Relaxed structures from a DFT study of MoCl5 adsorbed on bare Ru(0001)

They can include metastable forms and reference structures, such as a clean host or a free molecule. Learned potentials proposed many of the starting structures, and made any amorphous part.

A slab (Cl5MoRu64, net moment 0.7 μB), relaxed in r2SCAN+rVV10 with the first 32 atoms held:
70
Lattice="10.788 0 0 -5.394 9.3427 0 0 0 27" pbc="T T F"
Ru 0 1.557 5
Ru 2.697 1.557 5
Ru 5.394 1.557 5
Ru 8.091 1.557 5
Ru -1.349 3.893 5
Ru 1.349 3.893 5
Ru 4.045 3.893 5
Ru 6.743 3.893 5
Ru -2.697 6.229 5
Ru 0 6.229 5
Ru 2.697 6.229 5
Ru 5.394 6.229 5
Ru -4.045 8.564 5
Ru -1.349 8.564 5
Ru 1.349 8.564 5
Ru 4.045 8.564 5
Ru 1.349 0.779 7.126
Ru 4.045 0.779 7.126
Ru 6.743 0.779 7.126
Ru 9.44 0.779 7.126
Ru 0 3.114 7.126
Ru 2.697 3.114 7.126
Ru 5.394 3.114 7.126
Ru 8.091 3.114 7.126
Ru -1.349 5.45 7.126
Ru 1.349 5.45 7.126
Ru 4.045 5.45 7.126
Ru 6.743 5.45 7.126
Ru -2.697 7.786 7.126
Ru 0 7.786 7.126
Ru 2.697 7.786 7.126
Ru 5.394 7.786 7.126
Ru -1.348 3.893 9.219
Ru 4.061 3.896 9.209
Ru 2.706 6.227 9.247
Ru -4.04 8.549 9.207
Ru 1.355 8.561 9.239
Ru 4.052 8.557 9.247
Ru 0.012 1.558 9.258
Ru 2.706 1.552 9.265
Ru 5.397 1.552 9.254
Ru 8.099 1.553 9.259
Ru 1.354 3.882 9.26
Ru 6.753 3.887 9.262
Ru -2.687 6.223 9.262
Ru 0.008 6.224 9.259
Ru 5.401 6.225 9.275
Ru -1.342 8.564 9.253
Ru 9.415 0.738 11.308
Ru 1.331 0.791 11.339
Ru 4.061 0.771 11.338
Ru 6.75 0.766 11.289
Ru 2.678 3.129 11.344
Ru 5.425 3.122 11.277
Ru 8.063 3.129 11.29
Ru 4.068 5.449 11.289
Ru 6.759 5.441 11.297
Ru -1.374 5.468 11.29
Ru 1.37 5.491 11.308
Ru -2.687 7.757 11.277
Ru 0.015 7.786 11.289
Ru 2.67 7.801 11.287
Ru 5.406 7.77 11.291
Ru -0.021 3.127 11.374
Cl 0.028 0.181 13.407
Cl 2.553 4.527 13.415
Mo 1.452 2.263 13.507
Cl -0.67 3.497 13.637
Cl 3.606 1.024 13.684
Cl 1.504 2.207 15.845

A slab (Cl5MoRu64, net moment 0.8 μB), relaxed in rev-vdW-DF2 with the first 32 atoms held:
70
Lattice="10.8452 0 0 -5.4226 9.3922 0 0 0 27.1431" pbc="T T F"
Ru 0 1.565 5.026
Ru 2.711 1.565 5.026
Ru 5.423 1.565 5.026
Ru 8.134 1.565 5.026
Ru -1.356 3.914 5.026
Ru 1.356 3.914 5.026
Ru 4.066 3.914 5.026
Ru 6.779 3.914 5.026
Ru -2.711 6.262 5.026
Ru 0 6.262 5.026
Ru 2.711 6.262 5.026
Ru 5.423 6.262 5.026
Ru -4.066 8.609 5.026
Ru -1.356 8.609 5.026
Ru 1.356 8.609 5.026
Ru 4.066 8.609 5.026
Ru 1.356 0.783 7.164
Ru 4.066 0.783 7.164
Ru 6.779 0.783 7.164
Ru 9.49 0.783 7.164
Ru 0 3.131 7.164
Ru 2.711 3.131 7.164
Ru 5.423 3.131 7.164
Ru 8.134 3.131 7.164
Ru -1.356 5.479 7.164
Ru 1.356 5.479 7.164
Ru 4.066 5.479 7.164
Ru 6.779 5.479 7.164
Ru -2.711 7.827 7.164
Ru 0 7.827 7.164
Ru 2.711 7.827 7.164
Ru 5.423 7.827 7.164
Ru 5.428 6.226 9.233
Ru 0.008 1.554 9.318
Ru 2.715 1.566 9.294
Ru 5.431 1.562 9.318
Ru 8.143 1.564 9.296
Ru -1.35 3.906 9.296
Ru 1.363 3.905 9.294
Ru 4.07 3.911 9.316
Ru 6.786 3.912 9.317
Ru -2.707 6.261 9.292
Ru 0.006 6.265 9.289
Ru 2.72 6.26 9.292
Ru -4.048 8.619 9.284
Ru -1.346 8.613 9.299
Ru 1.36 8.611 9.296
Ru 4.058 8.619 9.284
Ru 8.127 3.144 11.348
Ru 0.006 3.167 11.347
Ru -1.324 5.461 11.344
Ru 1.324 5.457 11.345
Ru 0.005 7.831 11.345
Ru 5.427 7.822 11.277
Ru 4.099 0.796 11.353
Ru 6.755 0.797 11.355
Ru 2.725 3.147 11.35
Ru 5.427 3.115 11.36
Ru 4.05 5.503 11.381
Ru 6.803 5.504 11.382
Ru -2.675 7.789 11.372
Ru 2.678 7.784 11.374
Ru 1.377 0.815 11.458
Ru 9.477 0.812 11.455
Cl -3.599 6.899 13.482
Cl 3.625 6.908 13.477
Mo 5.445 8.749 13.555
Cl 1.725 1.017 13.816
Cl 9.156 1.014 13.817
Cl 5.432 8.221 15.842

A slab (Cl5MoRu64, net moment 0.9 μB), relaxed in vdW-DF2 with the first 32 atoms held:
70
Lattice="11.1785 0 0 -5.5893 9.6809 0 0 0 27.9774" pbc="T T F"
Ru 0 1.613 5.181
Ru 2.795 1.613 5.181
Ru 5.589 1.613 5.181
Ru 8.384 1.613 5.181
Ru -1.398 4.034 5.181
Ru 1.398 4.034 5.181
Ru 4.191 4.034 5.181
Ru 6.987 4.034 5.181
Ru -2.795 6.455 5.181
Ru 0 6.455 5.181
Ru 2.795 6.455 5.181
Ru 5.589 6.455 5.181
Ru -4.191 8.874 5.181
Ru -1.398 8.874 5.181
Ru 1.398 8.874 5.181
Ru 4.191 8.874 5.181
Ru 1.398 0.807 7.384
Ru 4.191 0.807 7.384
Ru 6.987 0.807 7.384
Ru 9.782 0.807 7.384
Ru 0 3.227 7.384
Ru 2.795 3.227 7.384
Ru 5.589 3.227 7.384
Ru 8.384 3.227 7.384
Ru -1.398 5.647 7.384
Ru 1.398 5.647 7.384
Ru 4.191 5.647 7.384
Ru 6.987 5.647 7.384
Ru -2.795 8.068 7.384
Ru 0 8.068 7.384
Ru 2.795 8.068 7.384
Ru 5.589 8.068 7.384
Ru 5.595 6.426 9.524
Ru 0.007 1.597 9.608
Ru 2.798 1.615 9.582
Ru 5.597 1.61 9.602
Ru 8.394 1.613 9.582
Ru -1.391 4.025 9.576
Ru 1.403 4.024 9.575
Ru 4.197 4.033 9.601
Ru 6.992 4.033 9.603
Ru -2.792 6.454 9.574
Ru 0.006 6.457 9.571
Ru 2.804 6.452 9.575
Ru -4.176 8.884 9.578
Ru -1.389 8.875 9.587
Ru 1.402 8.873 9.584
Ru 4.188 8.884 9.579
Ru 4.229 0.82 11.694
Ru 6.958 0.823 11.695
Ru 2.806 3.244 11.69
Ru 5.594 3.208 11.703
Ru 8.378 3.241 11.688
Ru 0.004 3.263 11.688
Ru -1.363 5.623 11.682
Ru 1.362 5.617 11.683
Ru 4.171 5.665 11.723
Ru 7.014 5.667 11.723
Ru -2.75 8.018 11.714
Ru 2.752 8.013 11.717
Ru 0.005 8.073 11.687
Ru 5.594 8.062 11.663
Ru 9.754 0.849 11.795
Ru 1.434 0.851 11.796
Cl -3.646 7.044 13.954
Cl 3.658 7.044 13.95
Mo 5.599 8.892 14.036
Cl 1.744 0.932 14.279
Cl 9.449 0.933 14.278
Cl 5.586 8.312 16.354
